Relaxed structures: amorphous Ge18Ga11S71

A learned potential made each cell by melting and quenching, and set its density. DFT then relaxed only the atoms.

A cell of the glass (Ga8Ge14S55), relaxed in r2SCAN-D3:
77
Lattice="12.9823 0 0 0 12.9823 0 0 0 12.9823" pbc="T T T"
S 3.83 4.029 0.056
Ga 12.543 2.276 0.329
S 11.836 6.671 0.267
S 6.738 11.17 0.408
Ge 10.455 8.312 0.706
Ge 2.73 5.92 0.807
S 1.641 2.026 1.264
S 4.131 7.554 1.325
S 10.905 2.985 1.653
S 8.554 7.657 1.701
S 11.449 9.823 2.04
S 6.266 1.368 2.093
S 1.299 5.515 2.407
S 1.696 10.086 2.456
S 7.951 0.392 2.748
S 4.635 0.372 2.866
S 0.121 8.861 2.862
Ge 1.658 3.349 3.011
S 11.309 12.875 3.448
Ge 11.287 2.177 3.644
Ge 8.853 7.982 3.874
S 3.651 3.667 3.985
S 1.892 11.36 4.071
S 0.19 2.927 4.626
Ge 4.458 1.681 4.678
S 6.923 7.352 4.72
S 8.759 10.169 4.65
Ge 8.237 1.355 4.762
S 9.644 3.083 4.817
S 10.633 7.205 4.906
S 3.301 7.968 4.901
S 5.367 10.992 5.137
Ge 10.403 11.75 5.149
Ge 3.293 10.155 5.386
S 6.411 2.314 5.594
S 3.154 0.805 6.287
Ga 10.163 8.948 6.277
S 11.735 10.554 6.42
S 8.995 12.965 6.358
Ga 6.781 8.33 6.767
S 6.147 10.508 6.958
Ge 3.361 7.814 7.138
S 4.752 3.977 7.489
S 2.712 9.925 7.54
S 12.171 0.561 7.751
S 8.361 4.687 7.883
S 1.711 6.471 7.861
S 5.267 7.147 8.021
S 8.777 8.463 8.041
Ge 3.877 1.985 8.058
S 11.766 2.564 8.069
Ga 2.774 4.628 8.266
Ga 9.466 6.37 8.863
S 5.523 0.87 9.179
S 2.185 2.748 9.297
S 11.658 6.422 9.294
S 0.315 12.883 9.28
Ga 8.144 3.941 9.95
Ga 10.938 2.242 10.147
S 7.046 10.985 10.063
S 5.716 3.768 10.499
S 8.807 1.972 10.699
S 11.652 12.961 10.72
S 3.475 6.943 10.84
S 4.756 0.685 11.1
S 8.846 5.775 11.157
Ga 11.141 5.663 11.335
S 12.324 3.593 11.427
Ge 5.516 11.61 11.544
S 1.747 6.543 11.838
S 6.629 7.892 11.769
S 9.881 9.476 11.828
S 3.657 10.359 11.778
Ge 7.714 9.847 11.872
S 5.351 4.954 12.014
Ge 4.548 8.393 12.261
S 12.366 0.06 12.605

A cell of the glass (Ga10Ge14S57), relaxed in r2SCAN-D3:
81
Lattice="13.1935 0 0 0 13.1935 0 0 0 13.1935" pbc="T T T"
S 9.555 7.961 0.13
S 11.689 10.661 0.07
Ge 0.236 2.389 0.316
Ga 11.78 8.232 0.428
S 0.531 4.538 0.592
S 11.347 1.663 0.736
S 4.521 2.886 0.708
Ge 3.428 0.899 0.992
S 8.661 3.955 1.006
S 2.72 8.827 1.022
S 8.263 11.34 1.124
S 1.444 1.351 1.909
S 8.42 2.519 2.447
S 0.798 11.279 2.409
S 12.548 7.772 2.466
Ge 1.128 9.07 2.49
S 4.549 12.716 2.474
S 9.066 10.644 2.897
S 11.505 4.178 3.61
S 11.428 0.205 3.798
S 7.687 9.404 3.82
S 3.963 8.671 4.083
Ga 9.386 3.64 4.18
S 1.651 4.23 4.193
Ge 12.791 11.714 4.238
S 3.567 12.596 4.266
S 4.739 6.787 4.596
S 2.034 8.693 4.61
S 5.238 2.49 4.746
S 7.973 5.28 4.927
S 11.69 9.982 5.058
S 7.176 12.745 5.17
Ge 12.858 4.05 5.336
Ga 3.278 3.317 5.416
Ge 5.134 0.415 5.588
Ge 7.279 10.554 5.745
Ga 11.269 0.879 5.937
S 3.613 5.931 5.908
S 0.862 12.179 6.036
S 9.282 2.248 6.098
S 10.961 6.814 6.099
S 12.961 2.242 6.613
Ge 9.136 5.592 6.735
S 12.599 5.838 6.776
S 5.716 9.498 6.914
Ga 12.329 10.984 7.035
S 9.025 10.115 7.12
S 2.704 3.096 7.527
S 9.915 3.604 7.548
S 10.91 12.649 7.659
S 4.714 0.197 7.796
S 6.617 3.207 8.141
Ga 7.456 8.963 8.285
Ge 4.618 2.37 8.355
S 8.057 6.588 8.51
S 12.745 9.287 8.474
S 4.353 6.146 8.843
Ga 6.36 5.12 9.31
S 1.361 12.335 9.336
S 0.986 4.98 9.807
Ge 0.828 10.28 9.924
Ge 3.064 5.159 10.393
S 3.903 2.782 10.531
S 7.184 9.508 10.486
S 2.643 9.275 10.589
S 8.823 10.736 10.769
S 8.848 1.847 11.123
S 10.852 4.543 11.285
S 0.611 1.897 11.404
Ga 1.461 13.06 11.463
S 6.716 4.861 11.561
S 12.687 11.432 11.571
Ga 12.982 5.161 11.774
S 12.971 7.524 11.833
S 7.15 1.193 12.03
Ge 5.716 2.943 11.99
S 3.419 6.079 12.331
Ga 2.022 7.887 12.267
S 3.411 12.69 12.475
Ge 10.085 3.006 12.672
Ge 9.429 10.092 12.837

A cell of the glass (Ga8Ge15S57), relaxed in r2SCAN-D3:
80
Lattice="13.1494 0 0 0 13.1494 0 0 0 13.1494" pbc="T T T"
Ge 3.263 2.729 0.041
S 13.147 7.877 0.46
Ga 4.262 12.281 0.611
S 6.658 8.234 0.848
S 4.661 7.951 0.994
Ge 11.845 6.2 1.227
S 2.222 11.865 1.421
S 9.666 6.718 1.457
Ge 4.412 5.812 1.7
Ge 11.47 12.671 1.827
Ga 1.529 0.707 1.909
Ga 8.174 11.672 1.861
S 9.428 0.39 1.984
S 12.636 1.421 2.018
S 3.064 2.319 2.174
S 5.865 12.327 2.367
S 6.253 4.925 2.584
S 12.687 5.06 2.922
S 2.869 5.947 3.335
S 12.118 11.202 3.381
S 8.644 10.246 3.528
S 6.371 6.142 4.253
S 10.764 7.698 4.267
S 4.409 9.693 4.328
Ge 5.128 11.798 4.485
Ge 10.259 11.356 4.614
Ge 11.771 5.828 4.838
S 10.064 0.493 4.885
S 1.696 12.516 4.881
Ge 4.293 5.799 5.046
S 3.549 0.109 5.221
S 10.382 4.194 5.379
S 6.727 12.366 5.87
S 4.32 3.693 5.958
S 0.337 6.17 6.249
Ga 9.914 8.4 6.213
Ge 3.481 9.189 6.283
S 1.226 9.487 6.285
S 7.588 8.672 6.352
S 11.086 0.726 6.613
S 10.678 10.5 6.593
S 1.066 11.514 6.625
S 3.902 7.074 6.834
S 1.321 2.696 6.872
S 3.014 3.706 7.502
Ga 9.906 4.748 7.486
S 7.668 4.565 7.873
Ga 6.246 11.371 7.853
S 9.601 1.275 7.981
S 10.285 7.031 8.005
S 4.149 10.31 8.11
S 7.607 9.53 8.18
Ga 12.466 6.316 8.267
Ga 0.204 2.718 8.903
S 11.614 4.247 9.037
Ge 2.12 11.463 9.028
S 3.146 0.338 9.353
S 7.32 3.213 9.361
S 12.854 0.594 9.469
S 6.676 12.756 9.611
Ge 10.661 0.375 9.736
S 0.569 7.291 9.893
S 10.264 11.351 9.982
S 1.706 3.604 10.429
Ge 4.768 12.807 10.698
S 7.125 4.178 11.154
S 10.439 7.964 11.228
S 9.816 1.103 11.645
Ge 12.423 7.028 11.657
S 9.089 4.463 11.757
S 4.433 10.978 11.901
S 1.381 2.366 12.051
S 7.15 7.605 12.078
Ge 9.862 12.033 12.074
Ge 9.146 6.631 12.442
S 12.047 4.965 12.506
S 4.911 1.107 12.574
S 8.023 11.094 12.847
S 3.955 4.815 12.88
S 11.763 11.521 13.109

A cell of the glass (Ga8Ge14S55), relaxed in r2SCAN-D3:
77
Lattice="12.9823 0 0 0 12.9823 0 0 0 12.9823" pbc="T T T"
S 10.961 5.144 0.081
S 0.57 1.644 0.183
S 8.635 10.621 0.241
S 4.245 7.576 0.339
S 9.749 1.437 0.463
S 0.432 7.882 0.867
S 6.299 2.345 1.246
S 5.295 11.714 1.251
Ga 0.479 12.703 1.291
Ga 9.308 12.415 1.428
S 11.488 11.57 1.805
Ga 6.289 0.423 2.456
S 7.48 7.709 2.463
S 9.525 7.731 2.514
S 2 11.77 2.499
S 9.547 3.985 3.097
S 8.292 12.837 3.369
S 6.781 9.27 3.62
Ge 10.007 6.056 3.933
S 12.235 6.027 4.017
S 4.759 0.932 4.072
Ga 0.886 11.401 4.433
S 10.4 2.944 4.618
S 3.868 8.365 4.715
S 12.957 9.276 4.682
S 12.272 0.045 4.781
S 1.143 2.848 4.803
Ge 12.295 4.143 5.184
S 5.861 8.299 5.181
S 2.768 4.027 5.255
S 9.656 10.354 5.512
S 8.915 6.206 5.855
Ge 5.816 0.886 5.971
S 2.479 11.603 5.999
Ge 11.6 9.795 6.309
S 7.131 2.711 6.431
S 6.711 11.919 6.434
Ge 3.055 9.564 6.486
S 5.773 4.229 6.623
Ge 12.005 0.035 6.953
Ga 8.888 11.868 7.014
Ge 3.784 3.194 7.112
S 12.25 4.622 7.335
Ga 10.536 6.019 7.383
S 9.998 0.792 7.476
S 4.203 1.101 7.51
S 1.789 8.101 7.639
S 0.622 1.475 7.821
S 12.432 11.088 7.934
S 11.243 8.185 8.008
S 4.539 9.997 8.074
S 9.088 8.836 8.495
S 2.486 3.841 8.928
S 9.027 10.704 9.139
Ge 3.207 8.673 9.285
S 9.421 5.571 9.406
S 1.168 0.718 9.642
S 4.582 6.979 9.836
S 11.494 2.773 10.122
S 2.649 2.371 10.222
Ge 9.22 7.49 10.543
S 5.836 10.147 10.942
S 2.192 9.614 10.979
S 1.089 6.087 11.069
S 7.009 0.225 11.236
Ge 12.425 1.242 11.323
S 7.877 3.561 11.301
Ga 10.057 4.046 11.325
S 11.382 12.194 11.342
S 11.004 8.369 11.435
Ge 5.511 8.038 11.581
S 7.599 7.215 12.03
Ge 12.353 6.704 12.301
Ga 2.161 7.745 12.323
Ge 7.712 1.833 12.638
Ge 6.689 11.434 12.567
S 12.278 11.111 12.794

A cell of the glass (Ga10Ge14S57), relaxed in r2SCAN-D3:
81
Lattice="13.1935 0 0 0 13.1935 0 0 0 13.1935" pbc="T T T"
S 6.543 0.542 0.037
S 11.555 0.919 0.221
S 8.373 3.808 0.278
Ge 4.002 5.467 0.813
S 5.506 7.246 0.907
S 2.98 9.983 1.078
S 0.362 3.837 1.189
S 4.752 3.408 1.279
S 10.962 6.046 1.941
S 1.139 9.742 1.993
Ga 6.697 0.195 2.248
S 2.532 6.246 2.223
Ga 3.686 8.209 2.311
S 8.703 8.447 2.474
Ge 12.164 4.435 2.835
S 8.19 11.932 3.043
S 4.532 13.131 2.98
S 7.695 2.022 3.343
S 6.108 5.364 3.48
S 1.046 11.019 3.567
Ge 10.248 7.267 3.67
S 7.163 8.779 3.71
S 11.068 2.787 3.863
S 11.751 8.842 4.079
Ga 6.264 3.368 4.412
S 4.117 8.784 4.413
S 4.03 2.429 4.633
S 0.077 5.171 4.631
Ga 8.138 0.196 4.737
Ga 7.173 6.747 4.858
Ga 2.65 10.324 5.033
Ge 4.68 13.17 5.147
S 9.345 6.345 5.414
Ge 12.274 3.428 5.625
S 3.379 4.023 5.871
S 9.939 0.693 6.006
S 0.594 1.826 5.994
S 9.037 10.143 6.231
S 3.071 12.224 6.231
Ga 11.351 9.307 6.255
S 6.498 13.074 6.295
S 0.751 7.786 6.397
S 6.881 3.424 6.594
S 5.934 7.012 6.743
Ge 5.386 4.932 6.968
S 1.655 9.473 7.024
S 12.209 11.254 7.026
Ge 10.172 12.035 7.084
Ge 1.97 2.83 7.417
S 10.902 3.896 7.363
S 12.221 7.581 7.48
Ge 8.291 10.071 8.378
S 3.041 1.407 8.639
S 0.979 4.446 8.593
S 6.01 9.916 8.566
S 4.434 4.838 8.936
Ge 12.26 3.316 9.029
S 9.266 8.223 9.089
S 9.08 11.999 9.081
S 12.37 1.16 9.242
S 8.355 4.502 9.526
S 5.584 11.236 10.026
Ga 1.297 0.902 10.068
Ge 6.269 4.683 10.154
S 6.222 7.033 10.531
S 1.411 11.886 10.526
Ge 8.259 7.882 11.032
S 11.64 4.194 11.123
S 5.498 2.916 11.155
Ga 9.283 4.664 11.59
S 2.7 7.463 11.649
S 1.567 2.287 11.839
S 3.238 5.475 11.868
S 5.819 10.252 11.894
Ga 4.797 8.015 12.084
S 7.804 9.846 12.146
S 11.77 12.475 12.189
S 9.606 6.832 12.323
S 0.498 11.757 12.376
Ge 12.777 2.644 12.649
Ge 6.469 2.736 13.128

A cell of the glass (Ga8Ge15S57), relaxed in r2SCAN-D3:
80
Lattice="13.1494 0 0 0 13.1494 0 0 0 13.1494" pbc="T T T"
S 6.02 7.214 0.072
S 9.541 11.793 0.138
Ga 2.65 9.876 0.231
S 9.951 4.749 0.621
S 0.868 8.62 0.753
Ge 1.877 6.689 0.976
Ge 8.523 0.3 1.264
S 0.317 5.24 1.583
S 0.349 1.622 1.842
S 4.221 10.032 1.836
Ge 5.081 1.118 1.927
Ge 4.951 7.98 1.896
Ga 1.759 13.009 1.954
S 6.684 12.695 2.233
S 5.836 3.148 2.631
S 3.429 6.517 2.612
S 9.729 1.489 2.739
S 11.904 11.71 2.894
Ge 11.844 0.813 3.038
S 6.912 8.098 3.016
S 0.732 11.365 3.198
S 3.57 0.246 3.256
S 10.312 7.948 4.694
Ge 6.178 3.147 4.796
S 6.717 8.782 4.942
S 1.034 5.755 4.989
S 5.7 10.554 4.98
S 11.948 1.603 5.161
S 10.199 6.024 5.255
S 0.814 1.88 5.424
S 1.958 9.133 5.385
S 6.681 0.989 5.592
S 7.2 4.73 5.679
S 3.982 2.562 6.012
Ge 3.759 10.204 6.122
Ge 2.234 7.088 6.206
Ga 0.828 3.953 6.372
S 4.492 6.888 6.366
S 11.79 11.119 6.422
Ga 10.557 9.286 6.572
S 2.972 12.248 6.551
S 5.57 1.246 7.248
S 3.168 3.872 7.231
Ga 10.933 5.776 7.484
S 8.544 9.522 7.649
S 12.406 4.158 7.906
S 11.542 7.892 8.201
S 4.388 9.829 8.288
S 1.851 6.986 8.437
Ge 3.987 7.529 8.445
S 6.64 2.634 8.451
Ga 12.203 11.456 8.618
Ge 2.677 11.629 8.697
S 9.135 5.219 8.767
S 12.138 0.553 9.115
S 1.004 10.464 9.349
Ge 9.805 9.023 9.351
S 8.597 0.045 9.749
S 3.286 0.277 9.77
S 5.331 6.59 9.889
S 5.906 2.411 10.318
S 10.993 10.537 10.333
Ge 10.561 0.565 10.613
Ge 9.888 6.125 10.621
S 10.832 2.961 10.877
S 8.788 7.991 11.036
S 12.043 6.349 11.088
Ge 7.077 0.631 11.269
S 3.592 9.32 11.38
S 5.941 11.959 11.718
Ge 4.345 7.31 11.774
Ga 3.916 12.979 11.961
S 8.984 4.592 12.062
S 2.734 5.843 12.226
S 11.942 2.862 12.5
S 11.14 12.897 12.656
S 7.99 1.828 12.914
Ga 12.157 5.17 12.956
S 2.047 12.064 12.978
S 4.293 1.781 13.107
